Relaxed structures: Pd(111) on SrO-ended SrTiO3(001) (cubic perovskite structure)

The metal film is strained to fit the substrate, and the learned potential PET-MAD placed it. DFT then relaxed the substrate's upper half and the film's two nearest planes, with the rest of the film rigid.

The substrate's slab alone (45 O, 15 Sr and 15 Ti atoms), relaxed in r2SCAN+rVV10:
75
Lattice="3.8971 3.8971 0 -11.6912 7.7941 0 0 0 30.298" pbc="T T F"
O -0.046 1.911 5.501
O -1.991 3.857 5.5
O 1.906 3.857 5.5
O -7.84 5.808 5.501
O -3.943 5.808 5.501
O -0.046 5.808 5.501
O -9.785 7.754 5.5
O -5.888 7.754 5.5
O -1.991 7.754 5.5
O -7.84 9.705 5.501
Ti -1.901 1.997 5.595
Ti 1.996 1.997 5.595
Ti -5.798 5.894 5.595
Ti -1.901 5.894 5.595
Ti -5.798 9.791 5.595
Sr 0.014 0.015 7.338
Sr -3.884 3.912 7.338
Sr 0.013 3.912 7.338
Sr -7.781 7.809 7.338
Sr -3.884 7.809 7.338
O -1.96 1.939 7.431
O 1.937 1.939 7.431
O -5.857 5.836 7.431
O -1.96 5.836 7.431
O -5.857 9.733 7.431
Ti -1.949 1.949 9.405
O 0 1.949 9.405
Ti 1.949 1.949 9.405
O -5.846 3.897 9.405
O -1.949 3.897 9.405
O 1.949 3.897 9.405
O -7.794 5.846 9.405
Ti -5.846 5.846 9.405
O -3.897 5.846 9.405
Ti -1.949 5.846 9.405
O 0 5.846 9.405
O -9.743 7.794 9.405
O -5.846 7.794 9.405
O -7.794 9.743 9.405
Ti -5.846 9.743 9.405
O -1.95 1.948 11.322
O 1.948 1.948 11.322
Sr -3.898 3.896 11.269
Sr -0.001 3.896 11.269
Sr 3.896 3.896 11.269
O -5.847 5.845 11.322
O -1.95 5.845 11.322
Sr -7.795 7.793 11.269
Sr -3.898 7.793 11.269
O -5.847 9.742 11.322
Ti -1.949 1.948 13.334
O -0.001 1.948 13.283
Ti 1.948 1.948 13.334
O -1.949 3.897 13.283
O 1.948 3.897 13.283
O -7.795 5.845 13.283
Ti -5.846 5.845 13.334
O -3.898 5.845 13.283
Ti -1.949 5.845 13.334
O -0.001 5.845 13.283
O -9.744 7.794 13.283
O -5.846 7.794 13.283
O -1.949 7.794 13.283
O -7.795 9.742 13.283
Ti -5.846 9.742 13.334
Sr -3.898 3.896 15.027
Sr -0.001 3.896 15.027
Sr 3.896 3.896 15.027
Sr -7.795 7.793 15.027
Sr -3.898 7.793 15.027
O -1.949 1.948 15.232
O 1.948 1.948 15.232
O -5.846 5.845 15.232
O -1.949 5.846 15.232
O -5.846 9.743 15.232

The strained film alone (48 Pd atoms), relaxed in r2SCAN+rVV10:
48
Lattice="3.8971 3.8971 0 -11.6912 7.7941 0 0 0 30.298" pbc="T T F"
Pd 0.965 1.001 17.468
Pd -1.633 1.65 17.468
Pd 2.913 2.949 17.468
Pd 0.315 3.599 17.468
Pd -2.283 4.248 17.468
Pd -4.881 4.898 17.468
Pd -7.479 5.547 17.468
Pd -0.334 6.197 17.468
Pd -2.932 6.846 17.468
Pd -5.53 7.496 17.468
Pd -8.128 8.145 17.468
Pd -6.18 10.094 17.468
Pd -0.496 0.513 19.759
Pd 1.452 2.462 19.759
Pd -1.146 3.111 19.759
Pd -3.744 3.761 19.759
Pd -6.342 4.41 19.759
Pd 0.803 5.06 19.759
Pd -1.795 5.709 19.759
Pd -4.393 6.359 19.759
Pd -6.991 7.008 19.759
Pd -9.59 7.658 19.759
Pd -5.043 8.957 19.759
Pd -7.641 9.606 19.759
Pd -0.022 1.987 22.038
Pd -2.62 2.637 22.038
Pd 1.926 3.935 22.038
Pd -0.672 4.585 22.038
Pd -3.27 5.235 22.038
Pd -5.868 5.884 22.038
Pd -8.466 6.534 22.038
Pd -1.321 7.183 22.038
Pd -3.919 7.833 22.038
Pd -6.517 8.482 22.038
Pd -9.115 9.132 22.038
Pd -7.167 11.08 22.038
Pd -1.538 1.554 24.285
Pd 0.411 3.503 24.285
Pd -2.187 4.152 24.285
Pd -4.785 4.802 24.285
Pd -7.383 5.451 24.285
Pd -0.239 6.101 24.285
Pd -2.837 6.75 24.285
Pd -5.435 7.4 24.285
Pd -8.033 8.049 24.285
Pd -10.631 8.699 24.285
Pd -6.084 9.998 24.285
Pd -8.682 10.647 24.285
